Relaxed structures: Fm-3m Rb2S(111) on P-3m1 SnS2(0001)

4 cells of Rb2S(111) on 9 of SnS2(0001), with [01-1] along [11-20]; the film is strained by +0.7% and +0.7% in the plane and −0.6% along its normal. The learned potential PET-MAD placed the film on the substrate, for up to three pairs of terminations. DFT then relaxed up to 6 Å on each side of the interface, with the rest of the substrate held and the rest of the film rigid, and the same atoms of each slab alone.

The interface (40 Rb, 92 S and 36 Sn atoms), relaxed in r2SCAN+rVV10:
168
Lattice="10.9918 0 0 -5.4959 9.5192 0 0 0 57.6" pbc="T T F"
S 1.834 1.06 6.819
S 5.498 1.06 6.819
S 9.162 1.06 6.819
S 0.002 4.234 6.819
S 3.666 4.234 6.819
S 7.33 4.234 6.819
S -1.83 7.407 6.819
S 1.834 7.407 6.819
S 5.498 7.407 6.819
Sn 0.002 0.003 8.284
Sn 3.666 0.003 8.284
Sn 7.33 0.003 8.284
Sn -1.83 3.176 8.284
Sn 1.834 3.176 8.284
Sn 5.498 3.176 8.284
Sn -3.662 6.349 8.284
Sn 0.002 6.349 8.284
Sn 3.666 6.349 8.284
S 0 2.118 9.747
S 3.664 2.118 9.747
S 7.328 2.118 9.747
S -1.832 5.292 9.747
S 1.832 5.292 9.747
S 5.496 5.292 9.747
S -3.664 8.465 9.747
S 0 8.465 9.747
S 3.664 8.465 9.747
S 1.832 1.058 12.744
S 5.496 1.058 12.744
S 9.16 1.058 12.744
S 0 4.231 12.744
S 3.664 4.231 12.744
S 7.328 4.231 12.744
S -1.832 7.404 12.744
S 1.832 7.404 12.744
S 5.496 7.404 12.744
Sn 0 0 14.208
Sn 3.664 0 14.208
Sn 7.328 0 14.208
Sn -1.832 3.173 14.208
Sn 1.832 3.173 14.208
Sn 5.496 3.173 14.208
Sn -3.664 6.346 14.208
Sn 0 6.346 14.208
Sn 3.664 6.346 14.208
S 0 2.115 15.672
S 3.664 2.115 15.672
S 7.328 2.115 15.672
S -1.832 5.288 15.672
S 1.832 5.288 15.672
S 5.496 5.288 15.672
S -3.664 8.461 15.672
S 0 8.461 15.672
S 3.664 8.461 15.672
S 1.832 1.058 18.672
S 5.496 1.058 18.672
S 9.16 1.058 18.672
S 0 4.231 18.672
S 3.664 4.231 18.672
S 7.328 4.231 18.672
S -1.832 7.404 18.672
S 1.832 7.404 18.672
S 5.496 7.404 18.672
Sn 0 0 20.136
Sn 3.664 0 20.136
Sn 7.328 0 20.136
Sn -1.832 3.173 20.136
Sn 1.832 3.173 20.136
Sn 5.496 3.173 20.136
Sn -3.664 6.346 20.136
Sn 0 6.346 20.136
Sn 3.664 6.346 20.136
S 0 2.115 21.6
S 3.664 2.115 21.6
S 7.328 2.115 21.6
S -1.832 5.288 21.6
S 1.832 5.288 21.6
S 5.496 5.288 21.6
S -3.664 8.461 21.6
S 0 8.461 21.6
S 3.664 8.461 21.6
S 1.845 1.071 24.571
S 5.493 1.063 24.596
S 9.135 1.072 24.577
S -0.006 4.244 24.596
S 3.663 4.235 24.595
S 7.32 4.234 24.598
S -1.83 7.4 24.596
S 1.82 7.402 24.596
S 5.491 7.381 24.576
Sn -1.833 3.179 26.047
Sn 1.834 3.179 26.04
Sn -5.495 9.517 25.975
Sn -1.824 9.514 26.041
Sn 1.827 9.514 26.05
Sn 5.497 3.172 26.058
Sn -3.657 6.341 26.05
Sn 0.002 6.347 26.072
Sn 3.66 6.343 26.051
S 0.012 2.087 27.485
S 3.663 2.105 27.534
S 7.342 2.105 27.543
S 5.504 5.289 27.547
S -3.673 8.472 27.491
S 3.693 8.47 27.498
S -1.821 5.286 27.557
S 1.838 5.285 27.553
S 0.008 8.454 27.554
Rb 5.395 3.006 30.463
Rb 2.525 7.676 30.514
Rb -0.136 3.073 30.615
Rb -2.79 7.669 30.571
S 2.624 4.57 31.9
S 8.119 4.566 31.914
S -0.122 9.319 31.893
S 5.372 9.324 31.861
Rb 2.634 1.391 32.849
Rb 8.116 1.38 32.861
Rb -0.117 6.158 32.94
Rb 5.366 6.16 32.867
Rb 5.38 9.326 35.14
Rb 2.639 4.557 35.165
Rb 8.115 4.559 35.169
Rb -0.119 9.336 35.163
S 2.63 1.392 36.267
S 8.126 1.392 36.267
S -0.118 6.151 36.267
S 5.378 6.151 36.267
Rb -0.118 2.978 37.365
Rb 5.378 2.978 37.365
Rb -2.866 7.738 37.365
Rb 2.63 7.738 37.365
Rb 2.63 1.392 39.598
Rb 8.126 1.392 39.598
Rb -0.118 6.152 39.598
Rb 5.378 6.152 39.598
S -0.118 2.978 40.696
S 5.378 2.978 40.696
S -2.866 7.738 40.696
S 2.63 7.738 40.696
Rb 2.63 4.565 41.794
Rb 8.126 4.565 41.794
Rb -0.118 9.325 41.794
Rb 5.378 9.325 41.794
Rb -0.118 2.978 44.027
Rb 5.378 2.978 44.027
Rb -2.866 7.738 44.027
Rb 2.63 7.738 44.027
S 2.63 4.565 45.125
S 8.126 4.565 45.125
S -0.118 9.325 45.125
S 5.378 9.325 45.125
Rb 2.63 1.392 46.223
Rb 8.126 1.392 46.223
Rb -0.118 6.152 46.223
Rb 5.378 6.152 46.223
Rb 2.627 4.569 48.452
Rb 8.123 4.569 48.452
Rb -0.121 9.329 48.452
Rb 5.375 9.329 48.452
S 2.62 1.399 49.592
S 8.116 1.399 49.592
S -0.128 6.158 49.592
S 5.368 6.158 49.592
Rb -0.123 2.981 50.726
Rb 5.372 2.981 50.726
Rb -2.871 7.74 50.726
Rb 2.625 7.74 50.726

The strained slab of Fm-3m Rb2S(111) alone (40 Rb and 20 S atoms), relaxed in r2SCAN+rVV10:
60
Lattice="10.9918 0 0 -5.4959 9.5192 0 0 0 33.6" pbc="T T F"
Rb -0.113 2.984 6.779
Rb 5.383 2.984 6.779
Rb -2.861 7.744 6.779
Rb 2.635 7.744 6.779
S 2.631 4.569 7.922
S 8.127 4.569 7.922
S -0.117 9.329 7.922
S 5.379 9.329 7.922
Rb 2.634 1.394 9.05
Rb 8.13 1.394 9.05
Rb -0.114 6.154 9.05
Rb 5.382 6.154 9.05
Rb 2.638 4.567 11.29
Rb 8.134 4.567 11.29
Rb -0.11 9.326 11.29
Rb 5.386 9.326 11.29
S 2.636 1.392 12.362
S 8.132 1.392 12.362
S -0.112 6.151 12.362
S 5.384 6.151 12.362
Rb -0.112 2.978 13.46
Rb 5.384 2.978 13.46
Rb -2.86 7.738 13.46
Rb 2.636 7.738 13.46
Rb 2.636 1.392 15.693
Rb 8.132 1.392 15.693
Rb -0.112 6.151 15.693
Rb 5.384 6.151 15.693
S -0.112 2.978 16.791
S 5.384 2.978 16.791
S -2.86 7.738 16.791
S 2.636 7.738 16.791
Rb 2.636 4.565 17.889
Rb 8.132 4.565 17.889
Rb -0.112 9.324 17.889
Rb 5.384 9.324 17.889
Rb -0.112 2.978 20.122
Rb 5.384 2.978 20.122
Rb -2.86 7.738 20.122
Rb 2.636 7.738 20.122
S 2.636 4.565 21.22
S 8.132 4.565 21.22
S -0.112 9.324 21.22
S 5.384 9.324 21.22
Rb 2.636 1.392 22.318
Rb 8.132 1.392 22.318
Rb -0.112 6.151 22.318
Rb 5.384 6.151 22.318
Rb 2.633 4.569 24.547
Rb 8.129 4.569 24.547
Rb -0.115 9.329 24.547
Rb 5.381 9.329 24.547
S 2.627 1.399 25.687
S 8.123 1.399 25.687
S -0.121 6.158 25.687
S 5.374 6.158 25.687
Rb -0.117 2.981 26.822
Rb 5.379 2.981 26.822
Rb -2.865 7.74 26.822
Rb 2.631 7.74 26.822
